Relaxed structures from a DFT study of these cases:
- a 2-atom Ru cluster on bare β-Mo2N(001)
- a single Ru adatom on bare β-Mo2N(001)
- a 3-atom Ru cluster on bare β-Mo2N(001)
- a 4-atom Ru cluster on bare β-Mo2N(001)
- a 5-atom Ru cluster on bare β-Mo2N(001)
- a 6-atom Ru cluster on bare β-Mo2N(001)

They can include metastable forms and reference structures, such as a clean host or a free molecule. Learned potentials proposed many of the starting structures, and made any amorphous part.

A slab (Mo64N32Ru), relaxed in PBEsol with the first 48 atoms held:
97
Lattice="12.0144 0 0 0 12.0144 0 0 0 24.9" pbc="T T F"
Mo 3.004 0 2
Mo 9.011 0 2
Mo 0 3.004 2
Mo 6.007 3.004 2
Mo 3.004 6.007 2
Mo 9.011 6.007 2
Mo 0 9.011 2
Mo 6.007 9.011 2
N 4.505 1.502 2.11
N 10.513 1.502 2.11
N 1.502 4.505 2.11
N 7.509 4.505 2.11
N 4.505 7.509 2.11
N 10.513 7.509 2.11
N 1.502 10.513 2.11
N 7.509 10.513 2.11
Mo 0 0 2.221
Mo 6.007 0 2.221
Mo 3.004 3.004 2.221
Mo 9.011 3.004 2.221
Mo 0 6.007 2.221
Mo 6.007 6.007 2.221
Mo 3.004 9.011 2.221
Mo 9.011 9.011 2.221
Mo 1.502 1.502 3.975
Mo 7.509 1.502 3.975
Mo 4.505 4.505 3.975
Mo 10.513 4.505 3.975
Mo 1.502 7.509 3.975
Mo 7.509 7.509 3.975
Mo 4.505 10.513 3.975
Mo 10.513 10.513 3.975
N 3.004 0 4.085
N 9.011 0 4.085
N 0 3.004 4.085
N 6.007 3.004 4.085
N 3.004 6.007 4.085
N 9.011 6.007 4.085
N 0 9.011 4.085
N 6.007 9.011 4.085
Mo 4.505 1.502 4.196
Mo 10.513 1.502 4.196
Mo 1.502 4.505 4.196
Mo 7.509 4.505 4.196
Mo 4.505 7.509 4.196
Mo 10.513 7.509 4.196
Mo 1.502 10.513 4.196
Mo 7.509 10.513 4.196
Mo 12.004 0.017 6.131
N 1.494 1.506 6.062
N 7.507 1.5 6.059
N 4.503 4.504 6.059
N 10.504 4.514 6.057
N 1.5 7.507 6.051
N 7.517 7.501 6.057
Mo 3.021 9 6.131
N 4.509 10.505 6.062
N 10.511 10.51 6.051
Mo 3.019 0.015 6.231
Mo 2.992 3.001 6.162
Mo 9 3.012 6.157
Mo 6.016 5.996 6.157
Mo 12.012 6.012 6.161
Mo 9.016 9.008 6.161
Mo 11.97 8.967 6.243
Mo 6.004 12.003 6.162
Mo 9.014 0.003 6.27
Mo 6.036 3.032 6.255
Mo 11.995 3.011 6.263
Mo 3.007 6.011 6.27
Mo 9.011 6.007 6.273
Mo 6.015 8.991 6.263
Mo 10.52 1.505 7.942
Mo 1.496 4.497 7.943
Mo 7.5 4.497 7.948
Mo 4.509 7.517 7.942
Mo 10.521 7.517 7.941
Mo 7.501 10.506 7.943
Mo 4.454 1.45 8.008
Mo 7.509 1.516 8.03
Mo 4.52 4.505 8.03
Mo 10.523 4.494 8.027
Mo 1.485 7.512 8.025
Mo 7.497 7.519 8.027
Mo 10.516 10.496 8.025
Mo 1.598 1.48 8.075
Mo 1.551 10.561 8.058
Mo 4.484 10.609 8.075
N 6.063 0.012 8.308
N 11.957 0.026 8.254
N 9.006 3.017 8.322
N 3.015 3.059 8.308
N 6.021 6.003 8.322
N 12.008 6.007 8.322
N 3.029 8.953 8.254
N 9.01 9.004 8.322
Ru 2.839 11.85 9.61

A slab (Mo64N32Ru), relaxed in PBEsol with the first 48 atoms held:
97
Lattice="12.0144 0 0 0 12.0144 0 0 0 24.9" pbc="T T F"
Mo 3.004 0 2
Mo 9.011 0 2
Mo 0 3.004 2
Mo 6.007 3.004 2
Mo 3.004 6.007 2
Mo 9.011 6.007 2
Mo 0 9.011 2
Mo 6.007 9.011 2
N 4.505 1.502 2.11
N 10.513 1.502 2.11
N 1.502 4.505 2.11
N 7.509 4.505 2.11
N 4.505 7.509 2.11
N 10.513 7.509 2.11
N 1.502 10.513 2.11
N 7.509 10.513 2.11
Mo 0 0 2.221
Mo 6.007 0 2.221
Mo 3.004 3.004 2.221
Mo 9.011 3.004 2.221
Mo 0 6.007 2.221
Mo 6.007 6.007 2.221
Mo 3.004 9.011 2.221
Mo 9.011 9.011 2.221
Mo 1.502 1.502 3.975
Mo 7.509 1.502 3.975
Mo 4.505 4.505 3.975
Mo 10.513 4.505 3.975
Mo 1.502 7.509 3.975
Mo 7.509 7.509 3.975
Mo 4.505 10.513 3.975
Mo 10.513 10.513 3.975
N 3.004 0 4.085
N 9.011 0 4.085
N 0 3.004 4.085
N 6.007 3.004 4.085
N 3.004 6.007 4.085
N 9.011 6.007 4.085
N 0 9.011 4.085
N 6.007 9.011 4.085
Mo 4.505 1.502 4.196
Mo 10.513 1.502 4.196
Mo 1.502 4.505 4.196
Mo 7.509 4.505 4.196
Mo 4.505 7.509 4.196
Mo 10.513 7.509 4.196
Mo 1.502 10.513 4.196
Mo 7.509 10.513 4.196
N 1.502 1.501 6.055
N 7.517 1.494 6.057
Mo 3.015 3.003 6.15
N 4.51 4.501 6.064
N 10.511 4.505 6.055
Mo 6.008 5.995 6.15
N 1.497 7.513 6.064
N 7.51 7.51 6.054
Mo 2.992 9.012 6.15
N 4.506 10.514 6.055
N 10.505 10.521 6.057
Mo 12.009 0.007 6.158
Mo 9.018 2.998 6.158
Mo 11.978 2.967 6.248
Mo -0.001 6.019 6.15
Mo 3.004 6.007 6.228
Mo 6.044 9.047 6.248
Mo 9.004 9.016 6.158
Mo 6.013 12.007 6.158
Mo 3.004 0 6.272
Mo 9.011 0 6.274
Mo 6.022 2.989 6.265
Mo 9.011 6.007 6.271
Mo 12 9.025 6.265
Mo 4.508 1.512 7.945
Mo 10.52 1.509 7.947
Mo 7.499 4.503 7.944
Mo 10.523 7.512 7.944
Mo 1.499 10.502 7.945
Mo 7.502 10.505 7.947
Mo 1.486 1.51 8.028
Mo 7.499 1.512 8.027
Mo 10.521 4.489 8.028
Mo 1.548 4.552 8.033
Mo 4.459 7.463 8.034
Mo 7.501 7.525 8.028
Mo 4.522 10.505 8.028
Mo 10.523 10.502 8.027
Mo 4.442 4.569 8.079
Mo 1.565 7.445 8.078
N 12.006 0.003 8.319
N 3.011 2.952 8.285
N 9.014 2.995 8.319
N 6.059 5.999 8.284
N 11.963 6.015 8.285
N 9.008 9.019 8.319
N 2.995 9.062 8.285
N 6.016 12.011 8.319
Ru 3.007 6.006 9.601

A slab (Mo64N32Ru), relaxed in PBEsol with the first 48 atoms held:
97
Lattice="12.0144 0 0 0 12.0144 0 0 0 24.9" pbc="T T F"
Mo 3.004 0 2
Mo 9.011 0 2
Mo 0 3.004 2
Mo 6.007 3.004 2
Mo 3.004 6.007 2
Mo 9.011 6.007 2
Mo 0 9.011 2
Mo 6.007 9.011 2
N 4.505 1.502 2.11
N 10.513 1.502 2.11
N 1.502 4.505 2.11
N 7.509 4.505 2.11
N 4.505 7.509 2.11
N 10.513 7.509 2.11
N 1.502 10.513 2.11
N 7.509 10.513 2.11
Mo 0 0 2.221
Mo 6.007 0 2.221
Mo 3.004 3.004 2.221
Mo 9.011 3.004 2.221
Mo 0 6.007 2.221
Mo 6.007 6.007 2.221
Mo 3.004 9.011 2.221
Mo 9.011 9.011 2.221
Mo 1.502 1.502 3.975
Mo 7.509 1.502 3.975
Mo 4.505 4.505 3.975
Mo 10.513 4.505 3.975
Mo 1.502 7.509 3.975
Mo 7.509 7.509 3.975
Mo 4.505 10.513 3.975
Mo 10.513 10.513 3.975
N 3.004 0 4.085
N 9.011 0 4.085
N 0 3.004 4.085
N 6.007 3.004 4.085
N 3.004 6.007 4.085
N 9.011 6.007 4.085
N 0 9.011 4.085
N 6.007 9.011 4.085
Mo 4.505 1.502 4.196
Mo 10.513 1.502 4.196
Mo 1.502 4.505 4.196
Mo 7.509 4.505 4.196
Mo 4.505 7.509 4.196
Mo 10.513 7.509 4.196
Mo 1.502 10.513 4.196
Mo 7.509 10.513 4.196
N 10.518 4.495 6.044
Mo 11.993 0.005 6.146
N 1.497 1.496 6.059
N 7.507 1.503 6.053
Mo 2.991 2.987 6.13
Mo 9.039 2.956 6.113
N 4.524 4.52 6.074
N 1.501 7.511 6.05
N 7.507 7.499 6.083
Mo 9.001 9.007 6.144
Mo 2.946 9.075 6.105
N 4.513 10.514 6.053
N 10.501 10.513 6.057
Mo 6.01 0.003 6.159
Mo 0.01 6.004 6.152
Mo 9.048 6.011 6.249
Mo 2.989 -0.001 6.254
Mo 5.996 3.013 6.277
Mo 12.006 2.989 6.254
Mo 3.02 5.998 6.269
Mo 6.02 6.019 6.281
Mo 6.046 9.021 6.289
Mo 12.009 9.017 6.258
Mo 9.005 12.012 6.27
Mo 4.496 1.475 7.918
Mo 10.513 1.5 7.938
Mo 1.514 4.499 7.914
Mo 10.555 7.521 7.917
Mo 4.389 7.639 7.91
Mo 1.473 10.526 7.93
Mo 7.496 10.526 7.937
Mo 1.453 1.457 8.031
Mo 7.48 1.508 8.025
Mo 10.56 4.501 8.009
Mo 7.701 4.552 8.05
Mo 1.502 7.512 8.018
Mo 4.49 10.524 8.021
Mo 10.527 10.523 8.026
Mo 4.338 4.305 8.066
Mo 7.709 7.523 8.113
N 2.901 2.878 8.345
N 9.052 2.951 8.285
N 0.015 6.004 8.305
N 2.918 9.102 8.317
N 9.059 9.073 8.316
N 5.999 12.013 8.325
N 11.989 12.006 8.333
Ru 5.597 6.057 9.141
N 7.532 5.972 9.328

A slab (Mo64N32Ru, net moment 1.2 μB), relaxed in r2SCAN+rVV10 with the first 48 atoms held:
97
Lattice="12.0144 0 0 0 12.0144 0 0 0 24.9" pbc="T T F"
Mo 3.004 0 2
Mo 9.011 0 2
Mo 0 3.004 2
Mo 6.007 3.004 2
Mo 3.004 6.007 2
Mo 9.011 6.007 2
Mo 0 9.011 2
Mo 6.007 9.011 2
N 4.505 1.502 2.11
N 10.513 1.502 2.11
N 1.502 4.505 2.11
N 7.509 4.505 2.11
N 4.505 7.509 2.11
N 10.513 7.509 2.11
N 1.502 10.513 2.11
N 7.509 10.513 2.11
Mo 0 0 2.221
Mo 6.007 0 2.221
Mo 3.004 3.004 2.221
Mo 9.011 3.004 2.221
Mo 0 6.007 2.221
Mo 6.007 6.007 2.221
Mo 3.004 9.011 2.221
Mo 9.011 9.011 2.221
Mo 1.502 1.502 3.975
Mo 7.509 1.502 3.975
Mo 4.505 4.505 3.975
Mo 10.513 4.505 3.975
Mo 1.502 7.509 3.975
Mo 7.509 7.509 3.975
Mo 4.505 10.513 3.975
Mo 10.513 10.513 3.975
N 3.004 0 4.085
N 9.011 0 4.085
N 0 3.004 4.085
N 6.007 3.004 4.085
N 3.004 6.007 4.085
N 9.011 6.007 4.085
N 0 9.011 4.085
N 6.007 9.011 4.085
Mo 4.505 1.502 4.196
Mo 10.513 1.502 4.196
Mo 1.502 4.505 4.196
Mo 7.509 4.505 4.196
Mo 4.505 7.509 4.196
Mo 10.513 7.509 4.196
Mo 1.502 10.513 4.196
Mo 7.509 10.513 4.196
Mo 12 0.017 6.113
N 1.486 1.499 6.075
N 7.498 1.493 6.08
N 4.497 4.495 6.08
N 10.502 4.511 6.077
N 1.497 7.501 6.06
N 7.514 7.499 6.077
Mo 3.02 8.996 6.113
N 4.503 10.497 6.075
N 10.504 10.508 6.06
Mo 2.983 2.994 6.188
Mo 8.998 3.011 6.18
Mo 0.008 6.01 6.184
Mo 6.015 5.994 6.18
Mo 9.014 9.019 6.184
Mo 5.997 11.994 6.187
Mo 3.025 0.022 6.271
Mo 9.011 0.002 6.3
Mo 6.029 3.025 6.295
Mo 11.988 3.005 6.295
Mo 3.006 6.008 6.301
Mo 9.004 6.001 6.308
Mo 6.009 8.985 6.295
Mo 11.96 8.956 6.268
Mo 4.486 1.483 8.021
Mo 10.525 1.491 7.96
Mo 1.498 4.493 7.967
Mo 7.502 4.498 7.967
Mo 4.495 7.522 7.96
Mo 10.511 7.508 7.957
Mo 7.497 10.509 7.966
Mo 1.634 1.517 8.104
Mo 7.537 1.532 8.066
Mo 4.536 4.534 8.066
Mo 10.526 4.484 8.061
Mo 1.46 7.504 8.052
Mo 7.488 7.523 8.061
Mo 1.526 10.536 8.073
Mo 10.508 10.471 8.052
Mo 4.521 10.645 8.104
N 11.958 0.028 8.238
N 3.031 8.954 8.238
N 6.082 0.038 8.362
N 9.015 3.026 8.376
N 3.042 3.078 8.362
N 6.029 6.012 8.376
N 12.002 5.999 8.371
N 9.003 8.998 8.371
Ru 2.776 11.786 9.626

A slab (Mo64N32Ru), relaxed in RPBE with the first 48 atoms held:
97
Lattice="12.0144 0 0 0 12.0144 0 0 0 24.9" pbc="T T F"
Mo 3.004 0 2
Mo 9.011 0 2
Mo 0 3.004 2
Mo 6.007 3.004 2
Mo 3.004 6.007 2
Mo 9.011 6.007 2
Mo 0 9.011 2
Mo 6.007 9.011 2
N 4.505 1.502 2.11
N 10.513 1.502 2.11
N 1.502 4.505 2.11
N 7.509 4.505 2.11
N 4.505 7.509 2.11
N 10.513 7.509 2.11
N 1.502 10.513 2.11
N 7.509 10.513 2.11
Mo 0 0 2.221
Mo 6.007 0 2.221
Mo 3.004 3.004 2.221
Mo 9.011 3.004 2.221
Mo 0 6.007 2.221
Mo 6.007 6.007 2.221
Mo 3.004 9.011 2.221
Mo 9.011 9.011 2.221
Mo 1.502 1.502 3.975
Mo 7.509 1.502 3.975
Mo 4.505 4.505 3.975
Mo 10.513 4.505 3.975
Mo 1.502 7.509 3.975
Mo 7.509 7.509 3.975
Mo 4.505 10.513 3.975
Mo 10.513 10.513 3.975
N 3.004 0 4.085
N 9.011 0 4.085
N 0 3.004 4.085
N 6.007 3.004 4.085
N 3.004 6.007 4.085
N 9.011 6.007 4.085
N 0 9.011 4.085
N 6.007 9.011 4.085
Mo 4.505 1.502 4.196
Mo 10.513 1.502 4.196
Mo 1.502 4.505 4.196
Mo 7.509 4.505 4.196
Mo 4.505 7.509 4.196
Mo 10.513 7.509 4.196
Mo 1.502 10.513 4.196
Mo 7.509 10.513 4.196
N 1.494 1.504 6.128
N 7.505 1.498 6.128
N 4.502 4.502 6.128
N 10.506 4.514 6.124
N 1.502 7.507 6.116
N 7.517 7.502 6.124
N 4.508 10.505 6.128
N 10.511 10.513 6.116
Mo 12.009 0.017 6.227
Mo 9 3.011 6.246
Mo 0 6.013 6.248
Mo 6.015 5.997 6.246
Mo 3.02 9.006 6.227
Mo 9.017 9.011 6.248
Mo 3.015 0.011 6.31
Mo 2.991 2.994 6.262
Mo 6.037 3.034 6.336
Mo 11.992 3.011 6.35
Mo 6.014 8.989 6.35
Mo 11.975 8.972 6.321
Mo 5.998 12.002 6.262
Mo 9.015 0.005 6.356
Mo 3.009 6.011 6.356
Mo 9.01 6.006 6.359
Mo 4.444 1.441 8.135
Mo 7.509 1.522 8.138
Mo 10.519 1.507 8.063
Mo 1.496 4.497 8.062
Mo 4.525 4.505 8.138
Mo 7.499 4.495 8.067
Mo 10.523 4.493 8.133
Mo 1.477 7.513 8.13
Mo 4.511 7.516 8.063
Mo 7.496 7.519 8.133
Mo 10.523 7.519 8.058
Mo 7.5 10.507 8.062
Mo 10.516 10.488 8.13
Mo 1.605 1.469 8.191
Mo 1.568 10.579 8.203
Mo 4.473 10.616 8.191
N 11.95 0.028 8.403
N 3.031 8.946 8.403
N 6.07 0.013 8.465
N 9.005 3.021 8.48
N 3.017 3.066 8.465
N 6.024 6.001 8.48
N 12.004 6.008 8.477
N 9.012 9.001 8.477
Ru 2.837 11.847 9.833

A slab (Mo64N32Ru2), relaxed in PBEsol with the first 48 atoms held:
98
Lattice="12.0144 0 0 0 12.0144 0 0 0 24.9" pbc="T T F"
Mo 3.004 0 2
Mo 9.011 0 2
Mo 0 3.004 2
Mo 6.007 3.004 2
Mo 3.004 6.007 2
Mo 9.011 6.007 2
Mo 0 9.011 2
Mo 6.007 9.011 2
N 4.505 1.502 2.11
N 10.513 1.502 2.11
N 1.502 4.505 2.11
N 7.509 4.505 2.11
N 4.505 7.509 2.11
N 10.513 7.509 2.11
N 1.502 10.513 2.11
N 7.509 10.513 2.11
Mo 0 0 2.221
Mo 6.007 0 2.221
Mo 3.004 3.004 2.221
Mo 9.011 3.004 2.221
Mo 0 6.007 2.221
Mo 6.007 6.007 2.221
Mo 3.004 9.011 2.221
Mo 9.011 9.011 2.221
Mo 1.502 1.502 3.975
Mo 7.509 1.502 3.975
Mo 4.505 4.505 3.975
Mo 10.513 4.505 3.975
Mo 1.502 7.509 3.975
Mo 7.509 7.509 3.975
Mo 4.505 10.513 3.975
Mo 10.513 10.513 3.975
N 3.004 0 4.085
N 9.011 0 4.085
N 0 3.004 4.085
N 6.007 3.004 4.085
N 3.004 6.007 4.085
N 9.011 6.007 4.085
N 0 9.011 4.085
N 6.007 9.011 4.085
Mo 4.505 1.502 4.196
Mo 10.513 1.502 4.196
Mo 1.502 4.505 4.196
Mo 7.509 4.505 4.196
Mo 4.505 7.509 4.196
Mo 10.513 7.509 4.196
Mo 1.502 10.513 4.196
Mo 7.509 10.513 4.196
N 10.504 4.505 6.044
N 1.489 7.517 6.042
N 7.507 7.509 6.048
N 4.51 10.506 6.049
N 1.506 1.51 6.078
N 7.519 1.491 6.055
N 4.49 4.49 6.102
Mo 6.01 5.991 6.122
Mo 11.96 6.071 6.093
N 10.509 10.525 6.057
Mo 6.059 11.97 6.145
Mo 0.008 0.017 6.166
Mo 2.986 3.008 6.215
Mo 9.017 2.995 6.156
Mo 2.989 9.009 6.15
Mo 6.053 9.041 6.238
Mo 9.014 9.012 6.151
Mo 12.002 9.044 6.249
Mo 6.033 2.997 6.264
Mo 11.991 2.981 6.264
Mo 2.986 5.996 6.252
Mo 8.999 6.009 6.253
Mo 2.997 11.989 6.254
Mo 9.023 12.012 6.269
Mo 4.629 1.393 7.942
Mo 7.482 4.478 7.943
Mo 10.493 7.524 7.942
Mo 7.532 10.478 7.949
Mo 7.52 1.495 8.025
Mo 10.538 1.506 7.955
Mo 10.48 4.481 8.015
Mo 1.36 4.629 8.042
Mo 4.537 7.502 8.03
Mo 7.525 7.51 8.021
Mo 1.508 10.521 7.952
Mo 4.512 10.497 8.02
Mo 10.513 10.496 8.03
Mo 1.462 1.441 8.07
Mo 4.503 4.602 8.132
Mo 1.495 7.489 8.055
N 3.174 2.639 8.286
N 9.011 2.982 8.314
N 6.086 6 8.274
N 11.893 6.054 8.273
N 9.015 9.006 8.326
N 2.985 9.06 8.276
N 6.097 11.922 8.334
N 11.971 11.975 8.345
Ru 3.121 6.246 9.555
Ru 2.633 3.768 9.763

A slab (Mo64N32Ru2), relaxed in PBEsol with the first 48 atoms held:
98
Lattice="12.0144 0 0 0 12.0144 0 0 0 24.9" pbc="T T F"
Mo 3.004 0 2
Mo 9.011 0 2
Mo 0 3.004 2
Mo 6.007 3.004 2
Mo 3.004 6.007 2
Mo 9.011 6.007 2
Mo 0 9.011 2
Mo 6.007 9.011 2
N 4.505 1.502 2.11
N 10.513 1.502 2.11
N 1.502 4.505 2.11
N 7.509 4.505 2.11
N 4.505 7.509 2.11
N 10.513 7.509 2.11
N 1.502 10.513 2.11
N 7.509 10.513 2.11
Mo 0 0 2.221
Mo 6.007 0 2.221
Mo 3.004 3.004 2.221
Mo 9.011 3.004 2.221
Mo 0 6.007 2.221
Mo 6.007 6.007 2.221
Mo 3.004 9.011 2.221
Mo 9.011 9.011 2.221
Mo 1.502 1.502 3.975
Mo 7.509 1.502 3.975
Mo 4.505 4.505 3.975
Mo 10.513 4.505 3.975
Mo 1.502 7.509 3.975
Mo 7.509 7.509 3.975
Mo 4.505 10.513 3.975
Mo 10.513 10.513 3.975
N 3.004 0 4.085
N 9.011 0 4.085
N 0 3.004 4.085
N 6.007 3.004 4.085
N 3.004 6.007 4.085
N 9.011 6.007 4.085
N 0 9.011 4.085
N 6.007 9.011 4.085
Mo 4.505 1.502 4.196
Mo 10.513 1.502 4.196
Mo 1.502 4.505 4.196
Mo 7.509 4.505 4.196
Mo 4.505 7.509 4.196
Mo 10.513 7.509 4.196
Mo 1.502 10.513 4.196
Mo 7.509 10.513 4.196
N 7.514 1.505 6.045
N 1.497 7.521 6.047
N 4.52 10.512 6.036
N 10.514 10.515 6.049
Mo 0.02 0.005 6.143
N 1.531 1.498 6.104
N 4.5 4.495 6.07
N 10.503 4.518 6.054
Mo 11.966 6.052 6.145
N 7.513 7.493 6.055
Mo 3.014 9.017 6.148
Mo 9.006 9.007 6.146
Mo 6.051 11.954 6.111
Mo 3.026 2.977 6.198
Mo 9.002 3.016 6.151
Mo 11.991 3.033 6.245
Mo 3.017 6.037 6.249
Mo 5.997 5.988 6.167
Mo 6.024 8.969 6.243
Mo 11.963 8.982 6.237
Mo 9.008 12.003 6.242
Mo 3.031 0.004 6.337
Mo 6.03 3.026 6.261
Mo 9.002 6.01 6.268
Mo 10.514 1.528 7.935
Mo 1.388 4.611 7.932
Mo 4.505 7.49 7.948
Mo 10.489 7.544 7.949
Mo 7.54 10.502 7.945
Mo 7.546 1.515 8.016
Mo 7.49 4.502 7.952
Mo 10.503 4.51 8.028
Mo 1.492 7.517 8.018
Mo 7.508 7.518 8.028
Mo 1.45 10.476 8.031
Mo 4.545 10.495 8.045
Mo 10.486 10.532 8.022
Mo 4.706 1.452 8.075
Mo 1.319 1.55 8.126
Mo 4.547 4.557 8.059
N 2.842 3.342 8.245
N 11.918 -0.001 8.296
N 9.009 3.026 8.312
N 6.053 6.04 8.347
N 11.926 6.095 8.327
N 3.03 8.945 8.26
N 9.002 9.014 8.321
N 6.12 11.971 8.282
Ru 2.9 11.909 9.312
Ru 3.288 2.275 9.783

A slab (Mo64N32Ru2), relaxed in PBEsol with the first 48 atoms held:
98
Lattice="12.0144 0 0 0 12.0144 0 0 0 24.9" pbc="T T F"
Mo 3.004 0 2
Mo 9.011 0 2
Mo 0 3.004 2
Mo 6.007 3.004 2
Mo 3.004 6.007 2
Mo 9.011 6.007 2
Mo 0 9.011 2
Mo 6.007 9.011 2
N 4.505 1.502 2.11
N 10.513 1.502 2.11
N 1.502 4.505 2.11
N 7.509 4.505 2.11
N 4.505 7.509 2.11
N 10.513 7.509 2.11
N 1.502 10.513 2.11
N 7.509 10.513 2.11
Mo 0 0 2.221
Mo 6.007 0 2.221
Mo 3.004 3.004 2.221
Mo 9.011 3.004 2.221
Mo 0 6.007 2.221
Mo 6.007 6.007 2.221
Mo 3.004 9.011 2.221
Mo 9.011 9.011 2.221
Mo 1.502 1.502 3.975
Mo 7.509 1.502 3.975
Mo 4.505 4.505 3.975
Mo 10.513 4.505 3.975
Mo 1.502 7.509 3.975
Mo 7.509 7.509 3.975
Mo 4.505 10.513 3.975
Mo 10.513 10.513 3.975
N 3.004 0 4.085
N 9.011 0 4.085
N 0 3.004 4.085
N 6.007 3.004 4.085
N 3.004 6.007 4.085
N 9.011 6.007 4.085
N 0 9.011 4.085
N 6.007 9.011 4.085
Mo 4.505 1.502 4.196
Mo 10.513 1.502 4.196
Mo 1.502 4.505 4.196
Mo 7.509 4.505 4.196
Mo 4.505 7.509 4.196
Mo 10.513 7.509 4.196
Mo 1.502 10.513 4.196
Mo 7.509 10.513 4.196
N 1.511 1.5 6.047
N 4.51 4.514 6.043
N 7.51 7.519 6.046
N 4.504 10.512 6.047
Mo 6.012 0.013 6.127
N 7.513 1.527 6.097
Mo 3.018 3.009 6.15
N 10.498 4.502 6.074
Mo 5.954 6.046 6.107
N 1.485 7.512 6.056
Mo 3 9.005 6.146
N 10.524 10.505 6.054
Mo 0.038 11.972 6.142
Mo 8.995 3.028 6.212
Mo 2.958 6.022 6.241
Mo 11.997 5.996 6.163
Mo 6.001 9.017 6.246
Mo 9.02 9.009 6.153
Mo 2.973 11.967 6.235
Mo 0.023 3.012 6.252
Mo 6.02 3.025 6.33
Mo 9.024 6.029 6.263
Mo 0.002 9.002 6.269
Mo 9.034 11.994 6.252
Mo 10.614 1.389 7.938
Mo 1.489 4.506 7.943
Mo 4.492 7.541 7.938
Mo 10.51 7.489 7.947
Mo 1.532 10.49 7.942
Mo 7.535 10.521 7.933
Mo 4.471 1.436 8.023
Mo 1.516 1.501 8.015
Mo 4.483 4.584 8.046
Mo 1.512 7.514 8.028
Mo 7.525 7.554 8.015
Mo 4.516 10.489 8.018
Mo 10.521 10.498 8.025
Mo 7.505 1.379 8.118
Mo 10.561 4.546 8.061
Mo 7.445 4.698 8.064
N 9.357 2.843 8.278
N 2.946 3.035 8.264
N 0.033 6.053 8.341
N 5.968 6.134 8.288
N 3.007 9.006 8.323
N 9.034 9.014 8.317
N 0.087 11.929 8.326
N 6.01 11.922 8.283
Ru 5.832 2.901 9.352
Ru 8.227 3.303 9.772

A slab (Mo64N32Ru2), relaxed in PBEsol with the first 48 atoms held:
98
Lattice="12.0144 0 0 0 12.0144 0 0 0 24.9" pbc="T T F"
Mo 3.004 0 2
Mo 9.011 0 2
Mo 0 3.004 2
Mo 6.007 3.004 2
Mo 3.004 6.007 2
Mo 9.011 6.007 2
Mo 0 9.011 2
Mo 6.007 9.011 2
N 4.505 1.502 2.11
N 10.513 1.502 2.11
N 1.502 4.505 2.11
N 7.509 4.505 2.11
N 4.505 7.509 2.11
N 10.513 7.509 2.11
N 1.502 10.513 2.11
N 7.509 10.513 2.11
Mo 0 0 2.221
Mo 6.007 0 2.221
Mo 3.004 3.004 2.221
Mo 9.011 3.004 2.221
Mo 0 6.007 2.221
Mo 6.007 6.007 2.221
Mo 3.004 9.011 2.221
Mo 9.011 9.011 2.221
Mo 1.502 1.502 3.975
Mo 7.509 1.502 3.975
Mo 4.505 4.505 3.975
Mo 10.513 4.505 3.975
Mo 1.502 7.509 3.975
Mo 7.509 7.509 3.975
Mo 4.505 10.513 3.975
Mo 10.513 10.513 3.975
N 3.004 0 4.085
N 9.011 0 4.085
N 0 3.004 4.085
N 6.007 3.004 4.085
N 3.004 6.007 4.085
N 9.011 6.007 4.085
N 0 9.011 4.085
N 6.007 9.011 4.085
Mo 4.505 1.502 4.196
Mo 10.513 1.502 4.196
Mo 1.502 4.505 4.196
Mo 7.509 4.505 4.196
Mo 4.505 7.509 4.196
Mo 10.513 7.509 4.196
Mo 1.502 10.513 4.196
Mo 7.509 10.513 4.196
N 7.505 1.515 6.042
N 10.514 4.517 6.045
N 7.508 7.509 6.047
N 4.514 10.509 6.047
Mo 6.018 0.006 6.149
N 1.49 1.498 6.08
Mo 8.955 3.051 6.094
N 4.491 4.508 6.058
Mo 6.006 6.003 6.149
N 1.513 7.5 6.055
Mo 3.044 8.964 6.142
Mo 9.02 9.017 6.12
N 10.524 10.532 6.099
Mo 12.008 0.021 6.22
Mo 2.987 2.993 6.165
Mo 5.969 3.015 6.247
Mo 0.01 6.005 6.155
Mo 5.98 8.969 6.237
Mo 3.026 0.004 6.255
Mo 9.02 0.018 6.267
Mo 0.018 3.028 6.265
Mo 3.005 5.995 6.27
Mo 9.009 6.02 6.252
Mo 0.01 8.988 6.264
Mo 4.5 1.499 7.944
Mo 1.5 4.479 7.948
Mo 7.494 4.53 7.935
Mo 4.536 7.487 7.939
Mo 10.538 7.533 7.935
Mo 1.608 10.394 7.939
Mo 10.41 1.662 8.039
Mo 4.519 4.509 8.028
Mo 10.534 4.545 8.014
Mo 1.508 7.494 8.023
Mo 7.511 7.494 8.017
Mo 4.523 10.512 8.016
Mo 7.502 10.467 8.027
Mo 1.561 1.537 8.069
Mo 7.519 1.539 8.05
Mo 10.444 10.489 8.125
N 5.96 0.025 8.276
N 3.042 3.046 8.347
N 8.967 3.129 8.278
N 0.022 6.009 8.318
N 6.012 6.005 8.327
N 3.093 8.924 8.33
N 9.019 8.929 8.274
N 0.36 11.844 8.3
Ru 8.774 11.897 9.498
Ru 11.225 0.365 9.76
